Relaxed structures: Al0.125Ga0.875N/In0.3125Ga0.6875N on In0.125Ga0.875N(0001)

Each layer is strained to the substrate's lattice, and an alloy is one quasirandom cell.

Bulk In0.3125Ga0.6875N, strained in its (0001) plane (11 Ga, 5 In and 16 N atoms), relaxed in r2SCAN+rVV10:
32
Lattice="6.454 0 0 -3.227 5.5893 0 0 0 10.846" pbc="T T T"
N 3.239 3.622 0.505
N -0.019 3.751 0.48
N 1.711 0.964 0.552
N 4.735 0.982 0.568
In 0.009 1.875 1.345
Ga 3.21 1.878 1.283
In 1.623 4.638 1.352
In -1.627 4.65 1.407
N 3.126 1.936 3.28
N 0.092 1.927 3.498
N 1.618 4.546 3.479
N -1.622 4.652 3.553
In 4.795 0.948 4.132
Ga 1.644 0.95 4.103
Ga 3.212 3.702 4.144
Ga 0.01 3.741 4.166
N 1.733 0.885 6.052
N 3.229 3.712 6.129
N 0.011 3.832 6.104
N 4.751 0.879 6.237
In 0.037 1.861 6.844
Ga 3.221 1.859 6.828
Ga 1.617 4.647 6.826
Ga -1.603 4.667 6.766
N -1.622 4.664 8.744
N 3.215 1.86 8.775
N 1.618 4.651 8.791
N 0.001 1.848 8.959
Ga -0.011 3.743 9.432
Ga 3.233 3.713 9.417
Ga 1.638 0.918 9.472
Ga 4.808 0.926 9.467

A superlattice of the two layers (4 Al, 35 Ga, 9 In and 48 N atoms), relaxed in r2SCAN:
96
Lattice="6.454 0 0 -3.227 5.5893 0 0 0 31.6133" pbc="T T T"
N 1.584 0.962 0.645
N 3.226 3.712 0.629
N 0.003 3.679 0.666
N 4.877 0.952 0.806
Al 0.014 1.869 1.297
Ga 3.216 1.866 1.304
Ga 1.614 4.639 1.294
Ga -1.611 4.659 1.251
N 0.015 1.91 3.185
N 3.222 1.869 3.231
N -1.576 4.639 3.21
N 1.584 4.629 3.237
Ga 1.61 0.931 3.823
Ga 4.853 0.935 3.804
Al 0.002 3.722 3.812
Ga 3.233 3.732 3.833
N -0.002 3.726 5.7
N 1.613 0.93 5.762
N 4.845 0.933 5.75
N 3.231 3.729 5.771
Ga 0 1.872 6.362
Ga 3.23 1.861 6.373
Ga -1.602 4.655 6.372
Ga 1.605 4.657 6.362
N 0 1.868 8.303
N 3.228 1.86 8.32
N -1.606 4.658 8.317
N 1.608 4.659 8.31
Ga 1.609 0.934 8.933
Ga 4.847 0.932 8.933
Ga 0.002 3.723 8.941
Ga 3.226 3.729 8.922
N 1.573 0.953 10.881
N 4.881 0.952 10.881
N 0.002 3.684 10.889
N 3.225 3.73 10.862
Al -0.001 1.862 11.486
Ga 3.228 1.861 11.463
Ga -1.615 4.661 11.48
Ga 1.615 4.662 11.488
N -0.002 1.895 13.379
N 3.227 1.862 13.393
N -1.585 4.644 13.422
N 1.585 4.647 13.436
Ga 1.618 0.939 14.015
Ga 4.834 0.946 14.029
Al -0.004 3.721 13.981
Ga 3.232 3.715 14.016
N -0.014 3.723 15.82
N 1.7 0.976 15.946
N 3.237 3.624 15.938
N 4.748 0.993 15.976
Ga 3.208 1.876 16.671
In 1.604 4.636 16.721
In 0.012 1.881 16.757
In -1.605 4.649 16.764
N 3.123 1.929 18.665
N 0.093 1.926 18.901
N 1.612 4.542 18.852
N -1.618 4.648 18.919
Ga 1.646 0.942 19.476
In 4.793 0.941 19.498
Ga 0.008 3.743 19.542
Ga 3.212 3.701 19.501
N 1.734 0.881 21.423
N 3.228 3.712 21.489
N 0.01 3.834 21.478
N 4.75 0.877 21.604
Ga -1.608 4.664 22.123
In 0.037 1.859 22.193
Ga 3.221 1.86 22.181
Ga 1.618 4.646 22.18
N 3.213 1.863 24.127
N -1.626 4.663 24.099
N 1.62 4.651 24.145
N 0 1.848 24.311
Ga 1.638 0.918 24.807
Ga 4.805 0.926 24.803
Ga -0.012 3.746 24.765
Ga 3.233 3.713 24.766
N 1.715 0.963 26.732
N 4.726 0.981 26.749
N 3.239 3.624 26.704
N -0.021 3.759 26.658
In 0.006 1.875 27.485
Ga 3.206 1.876 27.464
In 1.617 4.642 27.529
In -1.623 4.656 27.586
N 3.119 1.928 29.466
N 0.088 1.926 29.626
N 1.604 4.553 29.66
N -1.615 4.662 29.738
Ga 1.618 0.963 30.278
In 4.809 0.958 30.295
Ga 0.006 3.716 30.327
Ga 3.21 3.706 30.283

A superlattice of the two layers (3 Al, 38 Ga, 7 In and 48 N atoms), relaxed in r2SCAN:
96
Lattice="6.454 0 0 -3.227 5.5893 0 0 0 31.6133" pbc="T T T"
N 3.214 1.867 0.627
N -1.577 4.64 0.608
N 1.575 4.625 0.639
N 0.002 1.906 0.798
Ga 1.623 0.919 1.292
Ga 4.823 0.921 1.271
Al -0.005 3.741 1.283
Ga 3.229 3.731 1.253
N 1.62 0.927 3.237
N 4.829 0.929 3.224
N -0.005 3.746 3.178
N 3.228 3.731 3.213
Ga -0.004 1.874 3.816
Ga 1.607 4.659 3.842
Ga 3.227 1.867 3.853
Ga -1.611 4.657 3.852
N -0.001 1.868 5.775
N 3.227 1.866 5.806
N -1.611 4.659 5.804
N 1.611 4.66 5.797
Ga 1.606 0.938 6.421
Ga 4.847 0.936 6.421
Ga 0.001 3.722 6.423
Ga 3.226 3.73 6.421
N 1.575 0.954 8.383
N 4.881 0.953 8.382
N 0.003 3.684 8.377
N 3.227 3.73 8.37
Al 0.001 1.867 8.99
Ga 3.229 1.861 8.98
Ga -1.607 4.659 8.983
Ga 1.61 4.66 8.991
N 0.001 1.906 10.891
N 3.231 1.861 10.927
N -1.573 4.639 10.933
N 1.579 4.641 10.946
Ga 1.608 0.931 11.531
Ga 4.851 0.936 11.548
Al -0.001 3.721 11.528
Ga 3.234 3.731 11.531
N -0.005 3.725 13.423
N 1.612 0.924 13.478
N 4.848 0.933 13.511
N 3.238 3.731 13.471
Ga 0.021 1.881 14.107
Ga 3.213 1.876 14.091
Ga 1.613 4.631 14.084
Ga -1.607 4.65 14.112
N 3.136 1.926 16.027
N 1.62 4.54 16.022
N 0.1 1.923 16.056
N -1.615 4.65 16.081
Ga 1.632 0.93 16.707
In 4.833 0.921 16.731
Ga 0.011 3.74 16.72
Ga 3.219 3.721 16.733
N 1.714 0.876 18.66
N 3.225 3.724 18.728
N 0.007 3.834 18.677
N 4.753 0.876 18.841
In 0.031 1.87 19.442
Ga 3.214 1.859 19.401
Ga 1.61 4.646 19.419
Ga -1.606 4.663 19.363
N -1.622 4.66 21.35
N 3.211 1.859 21.365
N 1.612 4.648 21.394
N -0.002 1.848 21.563
Ga -0.013 3.741 22.034
Ga 3.23 3.709 22.009
Ga 1.636 0.917 22.063
Ga 4.804 0.926 22.055
N -0.02 3.749 23.934
N 1.71 0.965 23.999
N 4.732 0.982 24.013
N 3.237 3.621 23.953
Ga 3.208 1.877 24.726
In 0.006 1.871 24.786
In 1.622 4.639 24.794
In -1.63 4.651 24.847
N 3.127 1.935 26.738
N 1.621 4.546 26.93
N 0.092 1.924 26.951
N -1.622 4.653 27.003
Ga 1.644 0.948 27.553
In 4.797 0.945 27.584
Ga 0.01 3.741 27.604
Ga 3.214 3.702 27.593
N 1.732 0.885 29.516
N 0.01 3.837 29.545
N 3.231 3.716 29.593
N 4.753 0.879 29.701
Ga -1.597 4.665 30.225
In 0.038 1.872 30.287
Ga 3.221 1.863 30.283
Ga 1.61 4.643 30.276
